Relaxed structures from a DFT study of the aqueous cleavage of the Si-F bond of SiH3-F by OH⁻; 3 further explicit waters

They can include metastable forms and fragments. Learned potentials proposed many of the starting structures.

The reactants' complex (1 F, 10 H, 4 O and 1 Si atoms, charge -1, singlet), relaxed in B3LYP-D4 in a continuum of water:
16
pbc="F F F"
Si 0.681 0.947 2.07
F -0.857 0.394 2.162
O -0.92 1.686 -0.874
O 2.141 -1.055 -1.766
O -1.563 -1.963 0.416
O -0.442 -0.767 -1.623
H 1.316 0.591 3.357
H 1.338 0.266 0.94
H 0.616 2.411 1.892
H -1.674 1.631 -0.27
H 1.13 -0.932 -1.731
H 2.503 -0.164 -1.655
H -1.487 -1.297 1.117
H -1.142 -1.518 -0.394
H -0.758 0.728 -1.177
H -0.882 -0.96 -2.463

The products' complex (1 F, 10 H, 4 O and 1 Si atoms, charge -1, singlet), relaxed in B3LYP-D4 in a continuum of water:
16
pbc="F F F"
Si 0.314 -0.827 2.002
F -0.202 -1.214 -1.505
O 0.268 -1.998 0.848
O 1.713 0.553 -1.575
O -0.15 2.43 -0.584
O -2.129 0.447 -0.941
H -0.974 -0.088 2.093
H 0.577 -1.501 3.297
H 1.392 0.165 1.744
H 0.079 -1.715 -0.105
H 2.349 0.284 -0.895
H 1.014 -0.159 -1.57
H -0.922 1.825 -0.654
H 0.592 1.869 -0.9
H -1.43 -0.229 -1.165
H -2.492 0.158 -0.09

An intermediate (1 F, 10 H, 4 O and 1 Si atoms, charge -1, singlet), relaxed in B3LYP-D4 in a continuum of water:
16
pbc="F F F"
Si -1.81 -0.437 -0.894
F -3.438 0.125 -1.343
O -0.1 -0.935 -0.392
O 0.506 -0.594 2.201
O 1.78 0.8 -1.221
O 2.25 1.494 1.471
H -1.489 -0.644 -2.337
H -2.413 -1.57 -0.132
H -1.546 0.87 -0.231
H 0.133 -1.833 -0.671
H 0.239 -0.755 1.252
H -0.307 -0.311 2.647
H 1.317 1.477 -1.737
H 1.071 0.145 -0.961
H 2.154 1.359 0.503
H 1.652 0.81 1.845
